Relaxed structures: Im-3m V(110) on F-43m CuBr(100)

15 cells of V(110) on 6 of CuBr(100), with [1-1-5] along [01-1]; the film is strained by +3.4% and −2.5% in the plane and −0.4% along its normal. The learned potential PET-MAD placed the film on the substrate, for up to three pairs of terminations. DFT then relaxed up to 6 Å on each side of the interface, with the rest of the substrate held and the rest of the film rigid, and the same atoms of each slab alone.

The interface (Br48Cu48V90), relaxed in r2SCAN+rVV10:
186
Lattice="0 7.953 0 -11.9295 -3.9765 0 0 0 46.08" pbc="T T F"
Br -10.146 0.005 7.07
Br -5.701 0.004 7.057
Br -2.193 0.005 7.07
Br -9.677 3.981 7.057
Br -6.17 3.981 7.07
Br -1.724 3.981 7.057
Cu -7.922 -0.022 7.545
Cu -11.899 3.954 7.545
Cu -3.946 3.954 7.545
Cu -9.963 -1.997 8.433
Cu -5.993 -1.967 8.436
Cu -9.97 2.009 8.436
Cu -5.987 1.979 8.433
Cu -2.017 2.01 8.436
Cu -2.01 5.956 8.433
Br -7.965 -1.989 9.978
Br -7.964 1.989 9.975
Br -3.988 1.987 9.978
Br -0.011 1.989 9.975
Br -3.987 5.966 9.975
Br -0.012 5.964 9.978
Cu -7.953 0 11.374
Cu -3.977 0 11.374
Cu 0 0 11.374
Cu -7.953 3.976 11.374
Cu -3.977 3.976 11.374
Cu 0 3.976 11.374
Br -9.941 0 12.779
Br -5.965 0 12.779
Br -1.988 0 12.779
Br -9.941 3.976 12.779
Br -5.965 3.977 12.779
Br -1.988 3.976 12.779
Cu -9.941 -1.988 14.185
Cu -5.965 -1.988 14.185
Cu -9.941 1.988 14.185
Cu -5.965 1.988 14.185
Cu -1.988 1.988 14.185
Cu -1.988 5.965 14.185
Br -7.953 -1.988 15.591
Br -7.953 1.988 15.591
Br -3.977 1.988 15.591
Br 0 1.988 15.591
Br -3.977 5.965 15.591
Br 0 5.965 15.591
Cu -7.953 0 16.997
Cu -3.977 0 16.997
Cu 0 0 16.997
Cu -7.953 3.976 16.997
Cu -3.977 3.976 16.997
Cu 0 3.976 16.997
Br -9.941 0 18.403
Br -5.965 0 18.403
Br -1.988 0 18.403
Br -9.941 3.976 18.403
Br -5.965 3.977 18.403
Br -1.988 3.976 18.403
Cu -9.941 -1.988 19.809
Cu -5.965 -1.988 19.809
Cu -9.941 1.988 19.809
Cu -5.965 1.988 19.809
Cu -1.988 1.988 19.809
Cu -1.988 5.965 19.809
Br -7.953 -1.988 21.215
Br -7.953 1.988 21.215
Br -3.977 1.988 21.215
Br 0 1.988 21.215
Br -3.977 5.965 21.215
Br 0 5.965 21.215
Cu -3.241 3.972 22.378
Cu -3.25 0.015 22.489
Cu -0.625 0.02 22.513
Cu -0.636 3.959 22.509
Cu -7.822 -0.108 22.827
Br -5.514 3.88 23.595
Br -10.282 3.963 23.717
Cu -9.1 1.824 23.834
Br -5.403 -0.088 23.874
Cu -6.728 1.863 23.895
Br -10.558 -0.008 24.071
Cu -9.004 -1.811 24.226
Cu -7.925 3.971 24.328
Br -1.952 -0.125 24.5
Br -2.085 4.078 24.462
Cu -6.691 -1.967 24.579
Cu -7.412 4.61 26.642
Br -11.678 -2.058 26.651
Br -4.963 2.151 26.659
Br -11.259 2.643 26.744
Br -4.938 5.731 26.68
Cu -2.829 3.226 26.801
Cu -0.713 4.255 26.783
Cu -2.303 0.719 26.879
Br -8.075 1.825 26.916
Br -8.717 -1.196 27.009
Cu -2.231 6.204 27.069
V -5.107 3.958 28.594
V -11.439 -3.594 28.653
V -6.639 -1.852 28.713
V -10.716 -0.625 28.739
V -1.164 2.533 28.745
V -9.049 -2.811 28.847
V -4.23 -1.02 28.786
V -5.879 1.008 28.764
V -3.509 1.769 28.825
V -9.826 2.313 28.791
V -7.462 3.225 28.847
V -8.243 0.247 28.91
V -2.651 4.631 28.949
V -0.271 5.476 28.856
V -1.869 -0.305 29.118
V -11.04 -2.06 30.814
V -6.279 -0.479 30.828
V -10.237 0.831 30.849
V -5.497 2.448 30.804
V -7.046 4.598 30.831
V -4.713 5.375 30.808
V -8.664 -1.285 30.858
V -3.906 0.323 30.906
V -1.479 1.131 30.94
V -7.838 1.666 30.905
V -11.807 2.934 30.905
V -3.137 3.237 30.867
V -9.457 3.757 30.868
V -0.706 3.999 30.88
V -2.316 6.112 30.961
V -11.406 -3.541 32.946
V -9.06 -2.753 32.94
V -6.678 -1.959 32.919
V -10.643 -0.622 32.929
V -5.895 0.953 32.925
V -9.835 2.293 32.938
V -5.121 3.886 32.923
V -4.316 -1.152 32.959
V -1.894 -0.372 33.005
V -8.265 0.157 32.962
V -3.529 1.78 32.962
V -1.091 2.537 32.95
V -7.449 3.094 32.95
V -2.726 4.669 32.97
V -0.302 5.442 32.978
V -11.046 -2.103 35.03
V -8.66 -1.308 35.03
V -6.274 -0.513 35.03
V -3.888 0.283 35.03
V -10.251 0.813 35.03
V -1.502 1.078 35.03
V -7.865 1.608 35.03
V -5.479 2.404 35.03
V -11.841 2.934 35.03
V -3.093 3.199 35.03
V -9.455 3.729 35.03
V -0.707 3.994 35.03
V -7.069 4.524 35.03
V -4.684 5.32 35.03
V -2.298 6.115 35.03
V -11.441 -3.567 37.157
V -9.056 -2.772 37.157
V -6.67 -1.976 37.157
V -4.284 -1.181 37.157
V -10.646 -0.651 37.157
V -1.898 -0.386 37.157
V -8.26 0.145 37.157
V -5.874 0.94 37.157
V -3.488 1.735 37.157
V -9.851 2.265 37.157
V -1.103 2.53 37.157
V -7.465 3.061 37.157
V -5.079 3.856 37.157
V -2.693 4.651 37.157
V -0.307 5.447 37.157
V -11.042 -2.111 39.112
V -8.656 -1.316 39.112
V -6.27 -0.521 39.112
V -3.884 0.274 39.112
V -10.246 0.805 39.112
V -1.498 1.07 39.112
V -7.86 1.6 39.112
V -5.474 2.395 39.112
V -11.837 2.925 39.112
V -3.089 3.19 39.112
V -9.451 3.721 39.112
V -0.703 3.986 39.112
V -7.065 4.516 39.112
V -4.679 5.311 39.112
V -2.293 6.107 39.112

The strained slab of Im-3m V(110) alone (V90), relaxed in r2SCAN+rVV10:
90
Lattice="0 7.953 0 -11.9295 -3.9765 0 0 0 24" pbc="T T F"
V -11.441 -3.588 6.894
V -9.055 -2.792 6.894
V -6.669 -1.997 6.894
V -4.283 -1.202 6.894
V -10.645 -0.672 6.894
V -1.897 -0.407 6.894
V -8.259 0.124 6.894
V -5.874 0.919 6.894
V -3.488 1.714 6.894
V -9.85 2.244 6.894
V -1.102 2.51 6.894
V -7.464 3.04 6.894
V -5.078 3.835 6.894
V -2.692 4.63 6.894
V -0.306 5.426 6.894
V -11.043 -2.129 8.868
V -8.657 -1.334 8.868
V -6.271 -0.538 8.868
V -3.885 0.257 8.868
V -10.248 0.787 8.868
V -1.5 1.052 8.868
V -7.862 1.582 8.868
V -5.476 2.378 8.868
V -11.838 2.908 8.868
V -3.09 3.173 8.868
V -9.453 3.703 8.868
V -0.704 3.968 8.868
V -7.067 4.498 8.868
V -4.681 5.294 8.868
V -2.295 6.089 8.868
V -11.442 -3.586 10.992
V -9.056 -2.791 10.992
V -6.67 -1.996 10.992
V -4.284 -1.2 10.992
V -10.646 -0.67 10.992
V -1.898 -0.405 10.992
V -8.261 0.125 10.992
V -5.875 0.92 10.992
V -3.489 1.716 10.992
V -9.851 2.246 10.992
V -1.103 2.511 10.992
V -7.465 3.041 10.992
V -5.079 3.837 10.992
V -2.693 4.632 10.992
V -0.308 5.427 10.992
V -11.044 -2.129 13.038
V -8.658 -1.333 13.038
V -6.272 -0.538 13.038
V -3.886 0.257 13.038
V -10.249 0.787 13.038
V -1.5 1.052 13.038
V -7.863 1.583 13.038
V -5.477 2.378 13.038
V -11.839 2.908 13.038
V -3.091 3.173 13.038
V -9.453 3.703 13.038
V -0.705 3.969 13.038
V -7.067 4.499 13.038
V -4.681 5.294 13.038
V -2.296 6.089 13.038
V -11.439 -3.592 15.165
V -9.053 -2.797 15.165
V -6.668 -2.002 15.165
V -4.282 -1.206 15.165
V -10.644 -0.676 15.165
V -1.896 -0.411 15.165
V -8.258 0.119 15.165
V -5.872 0.914 15.165
V -3.486 1.71 15.165
V -9.849 2.24 15.165
V -1.101 2.505 15.165
V -7.463 3.035 15.165
V -5.077 3.83 15.165
V -2.691 4.626 15.165
V -0.305 5.421 15.165
V -11.04 -2.137 17.12
V -8.654 -1.342 17.12
V -6.268 -0.546 17.12
V -3.882 0.249 17.12
V -10.244 0.779 17.12
V -1.496 1.044 17.12
V -7.858 1.574 17.12
V -5.473 2.37 17.12
V -11.835 2.9 17.12
V -3.087 3.165 17.12
V -9.449 3.695 17.12
V -0.701 3.96 17.12
V -7.063 4.49 17.12
V -4.677 5.286 17.12
V -2.291 6.081 17.12

The interface (Br48Cu48V90), relaxed in r2SCAN+rVV10:
186
Lattice="0 7.953 0 -11.9295 -3.9765 0 0 0 48" pbc="T T F"
Br -9.972 0.001 6.871
Br -2.019 0.001 6.871
Br -5.996 3.978 6.871
Cu -9.941 -1.278 8.784
Cu -9.941 1.28 8.786
Cu -1.988 1.279 8.786
Cu -5.965 2.698 8.784
Cu -5.965 5.256 8.786
Cu -1.988 6.675 8.784
Br -7.957 -1.984 9.96
Br -7.956 1.989 9.961
Br -3.981 1.992 9.96
Br -0.003 1.989 9.961
Br -3.979 5.965 9.961
Br -0.004 5.969 9.96
Cu -11.926 0.003 11.356
Cu -7.955 0.002 11.359
Cu -3.973 0.003 11.356
Cu -0.002 0.002 11.359
Cu -7.95 3.979 11.356
Cu -3.979 3.978 11.359
Br -9.941 0 12.778
Br -5.965 0 12.778
Br -1.988 0 12.778
Br -9.941 3.976 12.778
Br -5.965 3.977 12.778
Br -1.988 3.976 12.778
Cu -9.941 -1.988 14.183
Cu -5.965 -1.988 14.183
Cu -9.941 1.988 14.183
Cu -5.965 1.988 14.183
Cu -1.988 1.988 14.183
Cu -1.988 5.965 14.183
Br -7.953 -1.988 15.589
Br -7.953 1.988 15.589
Br -3.977 1.988 15.589
Br 0 1.988 15.589
Br -3.977 5.965 15.589
Br 0 5.965 15.589
Cu -7.953 0 16.995
Cu -3.977 0 16.995
Cu 0 0 16.995
Cu -7.953 3.976 16.995
Cu -3.977 3.976 16.995
Cu 0 3.976 16.995
Br -9.941 0 18.401
Br -5.965 0 18.401
Br -1.988 0 18.401
Br -9.941 3.976 18.401
Br -5.965 3.977 18.401
Br -1.988 3.976 18.401
Cu -9.941 -1.988 19.807
Cu -5.965 -1.988 19.807
Cu -9.941 1.988 19.807
Cu -5.965 1.988 19.807
Cu -1.988 1.988 19.807
Cu -1.988 5.965 19.807
Br -7.953 -1.988 21.213
Br -7.953 1.988 21.213
Br -3.977 1.988 21.213
Br 0 1.988 21.213
Br -3.977 5.965 21.213
Br 0 5.965 21.213
Cu -7.953 0 22.619
Cu -3.977 0 22.619
Cu 0 0 22.619
Cu -7.953 3.976 22.619
Cu -3.977 3.976 22.619
Cu 0 3.976 22.619
Br -5.952 -0.026 24.024
Br -2.009 -0.004 23.991
Br -9.938 0.181 24.001
Br -9.932 3.955 23.958
Br -5.963 3.994 24.026
Br -1.99 3.986 24
Cu -9.881 -1.899 25.152
Cu -5.726 2.022 25.412
Cu -2.128 2.008 25.394
Cu -6.138 -1.948 25.501
Cu -2.023 5.99 25.457
Cu -9.816 2.121 25.595
Br -11.902 -2.024 26.517
Br -4.032 5.601 26.726
Br -0.017 6.19 26.738
Br -8.163 -2.105 26.792
Br -7.742 1.841 26.759
Br -3.904 1.722 26.965
Cu -9.394 -1.18 28.802
Cu -6.57 2.613 28.827
Cu -4.146 3.304 28.826
Cu -0.822 7.271 28.83
Cu -11.769 -2.245 28.872
Br -1.319 4.01 28.912
Cu -3.212 6.264 28.883
Br -6.272 -0.503 28.97
Br -9.617 3.537 28.953
V -9.789 -2.666 30.803
V -7.366 -1.922 30.783
V -11.279 -0.544 30.771
V -10.59 2.282 30.847
V -1.834 2.495 30.818
V -0.997 5.579 30.821
V -4.803 -1.163 30.892
V -2.516 -0.286 30.877
V -8.974 0.252 30.877
V -6.505 1.085 30.883
V -4.171 1.785 30.874
V -8.031 3.179 30.88
V -5.719 3.954 30.861
V -3.362 4.689 30.854
V -0.248 0.489 30.953
V -9.335 -1.214 32.835
V -6.959 -0.453 32.838
V -8.532 1.694 32.848
V -11.709 -2.009 32.88
V -4.564 0.353 32.912
V -10.939 0.862 32.88
V -6.143 2.497 32.908
V -3.771 3.255 32.897
V -10.138 3.782 32.861
V -1.397 4.04 32.884
V -7.746 4.622 32.861
V -5.35 5.404 32.877
V -2.961 6.172 32.921
V -2.188 1.15 32.959
V -0.59 6.966 32.953
V -9.722 -2.68 34.972
V -7.371 -1.897 34.976
V -5 -1.101 34.997
V -11.321 -0.577 34.969
V -2.591 -0.306 35.017
V -8.945 0.231 34.977
V -0.168 0.492 35.006
V -6.578 1.025 35.003
V -4.186 1.822 35.005
V -10.524 2.329 34.989
V -1.782 2.614 35.008
V -8.154 3.141 34.972
V -5.773 3.95 35.004
V -3.379 4.729 35.01
V -0.981 5.518 34.989
V -11.728 -2.024 37.047
V -9.342 -1.229 37.047
V -6.956 -0.434 37.047
V -4.57 0.362 37.047
V -10.933 0.892 37.047
V -2.184 1.157 37.047
V -8.547 1.687 37.047
V -6.161 2.482 37.047
V -3.775 3.278 37.047
V -10.137 3.808 37.047
V -1.389 4.073 37.047
V -7.752 4.603 37.047
V -5.366 5.398 37.047
V -2.98 6.194 37.047
V -0.594 6.989 37.047
V -9.738 -2.693 39.174
V -7.352 -1.897 39.174
V -4.966 -1.102 39.174
V -11.328 -0.572 39.174
V -2.58 -0.307 39.174
V -8.942 0.223 39.174
V -0.194 0.489 39.174
V -6.556 1.019 39.174
V -4.17 1.814 39.174
V -10.533 2.344 39.174
V -1.785 2.609 39.174
V -8.147 3.14 39.174
V -5.761 3.935 39.174
V -3.375 4.73 39.174
V -0.989 5.526 39.174
V -11.724 -2.033 41.129
V -9.338 -1.237 41.129
V -6.952 -0.442 41.129
V -4.566 0.353 41.129
V -10.928 0.884 41.129
V -2.18 1.149 41.129
V -8.543 1.679 41.129
V -6.157 2.474 41.129
V -3.771 3.269 41.129
V -10.133 3.8 41.129
V -1.385 4.065 41.129
V -7.747 4.595 41.129
V -5.361 5.39 41.129
V -2.975 6.185 41.129
V -0.59 6.981 41.129
